Relaxed crystal structures

Dy4HgS2 (Cmcm), relaxed in r2SCAN:
{"group": "Cmcm", "cell": {"a": 3.929, "b": 12.864, "c": 13.534}, "sites": [["Dy", "4a", 0, 0, 0], ["Dy", "4c", 0, 0.4339, 0.25], ["Dy", "8f", 0, 0.269, 0.6187], ["Hg", "4c", 0, 0.1112, 0.25], ["S", "8f", 0, 0.3648, 0.0586]]}

Sr4HgAs2S2 (I4/mmm), relaxed in r2SCAN:
{"group": "I4/mmm", "cell": {"a": 4.415, "c": 28.349}, "sites": [["Hg", "2a", 0, 0, 0], ["As", "4e", 0, 0, 0.0872], ["Sr", "4e", 0, 0, 0.1974], ["S", "4e", 0, 0, 0.3021], ["Sr", "4e", 0, 0, 0.407]]}

Na2Ba3HgAs2S2 (P-3m1), relaxed in r2SCAN:
{"group": "P-3m1", "cell": {"a": 4.808, "c": 15.756}, "sites": [["Hg", "1a", 0, 0, 0], ["As", "2c", 0, 0, 0.158], ["Ba", "2d", "1/3", "2/3", 0.2778], ["S", "2d", "1/3", "2/3", 0.6114], ["Ba", "1b", 0, 0, 0.5], ["Na", "2d", "1/3", "2/3", 0.8939]]}

Na2Ra3HgAs2S2 (P-3m1), relaxed in r2SCAN:
{"group": "P-3m1", "cell": {"a": 4.896, "c": 16.207}, "sites": [["Hg", "1a", 0, 0, 0], ["As", "2c", 0, 0, 0.1533], ["Ra", "2d", "1/3", "2/3", 0.275], ["S", "2d", "1/3", "2/3", 0.6126], ["Ra", "1b", 0, 0, 0.5], ["Na", "2d", "1/3", "2/3", 0.897]]}

Na2Ra2BaHgAs2S2 (P-3m1), relaxed in r2SCAN:
{"group": "P-3m1", "cell": {"a": 4.863, "c": 16.074}, "sites": [["Hg", "1a", 0, 0, 0], ["As", "2c", 0, 0, 0.1546], ["Ra", "2d", "1/3", "2/3", 0.2782], ["S", "2d", "1/3", "2/3", 0.6077], ["Ba", "1b", 0, 0, 0.5], ["Na", "2d", "1/3", "2/3", 0.8963]]}

K2Ba3HgAs2S2 (P-3m1), relaxed in r2SCAN:
{"group": "P-3m1", "cell": {"a": 5.102, "c": 15.024}, "sites": [["Hg", "1a", 0, 0, 0], ["As", "2c", 0, 0, 0.1682], ["Ba", "2d", "1/3", "2/3", 0.2862], ["S", "2d", "1/3", "2/3", 0.6068], ["Ba", "1b", 0, 0, 0.5], ["K", "2d", "1/3", "2/3", 0.9021]]}

Na2RaBa2HgAs2S2 (P-3m1), relaxed in r2SCAN:
{"group": "P-3m1", "cell": {"a": 4.838, "c": 15.913}, "sites": [["Hg", "1a", 0, 0, 0], ["As", "2c", 0, 0, 0.1565], ["Ba", "2d", "1/3", "2/3", 0.2748], ["S", "2d", "1/3", "2/3", 0.6162], ["Ra", "1b", 0, 0, 0.5], ["Na", "2d", "1/3", "2/3", 0.8942]]}

KNa5Ra3Ba6Hg3As6S6 (P31m), relaxed in r2SCAN:
{"group": "P31m", "cell": {"a": 8.457, "c": 15.795}, "sites": [["Hg", "3c", 0.3589, 0, 0], ["As", "3c", 0.3444, 0, 0.158], ["As", "3c", 0.3344, 0, 0.8425], ["K", "1a", 0, 0, 0.0704], ["Na", "2b", "1/3", "2/3", 0.1108], ["Na", "3c", 0.6694, 0, 0.889], ["Ba", "3c", 0.6713, 0, 0.2741], ["S", "1a", 0, 0, 0.385], ["S", "2b", "1/3", "2/3", 0.3847], ["Ra", "3c", 0.3345, 0, 0.4988], ["S", "3c", 0.6682, 0, 0.6162], ["Ba", "1a", 0, 0, 0.7227], ["Ba", "2b", "1/3", "2/3", 0.7232]]}

KNa13Ra7Ba14Hg7As14S14 (P3), relaxed in r2SCAN:
{"group": "P3", "cell": {"a": 12.851, "c": 15.863}, "sites": [["K", "1a", 0, 0, 0.0701], ["Na", "3d", 0.2891, 0.8574, 0.1073], ["Na", "3d", 0.7114, 0.1433, 0.1075], ["Hg", "1b", "1/3", "2/3", -0.0002], ["Hg", "3d", 0.2056, 0.2573, 0.0001], ["Hg", "3d", 0.6201, 0.5245, -0.0001], ["As", "1b", "1/3", "2/3", 0.157], ["As", "3d", 0.1974, 0.2473, 0.1572], ["As", "3d", 0.6216, 0.5253, 0.1569], ["As", "1b", "1/3", "2/3", 0.8424], ["As", "3d", 0.191, 0.2387, 0.8438], ["As", "3d", 0.6197, 0.5238, 0.8428], ["Na", "1c", "2/3", "1/3", 0.8941], ["Na", "3d", 0.8088, 0.7609, 0.8929], ["Na", "3d", 0.3839, 0.4797, 0.8907], ["Ba", "1c", "2/3", "1/3", 0.2756], ["Ba", "3d", 0.8115, 0.764, 0.2727], ["Ba", "3d", 0.3827, 0.4781, 0.2758], ["S", "1a", 0, 0, 0.3831], ["S", "3d", 0.2843, 0.8573, 0.3845], ["S", "3d", 0.7147, 0.1432, 0.3841], ["Ra", "1b", "1/3", "2/3", 0.4998], ["Ra", "3d", 0.1907, 0.2379, 0.4995], ["Ra", "3d", 0.6196, 0.5244, 0.4995], ["S", "1c", "2/3", "1/3", 0.616], ["S", "3d", 0.8102, 0.7628, 0.617], ["S", "3d", 0.3812, 0.4764, 0.616], ["Ba", "1a", 0, 0, 0.7254], ["Ba", "3d", 0.2853, 0.857, 0.7243], ["Ba", "3d", 0.7138, 0.1429, 0.7247]]}

Na2Ra3HgAs2S2 (P-3m1), relaxed in r2SCANh:
{"group": "P-3m1", "cell": {"a": 4.898, "c": 16.181}, "sites": [["Hg", "1a", 0, 0, 0], ["As", "2c", 0, 0, 0.1532], ["Ra", "2d", "1/3", "2/3", 0.275], ["S", "2d", "1/3", "2/3", 0.6127], ["Ra", "1b", 0, 0, 0.5], ["Na", "2d", "1/3", "2/3", 0.896]]}
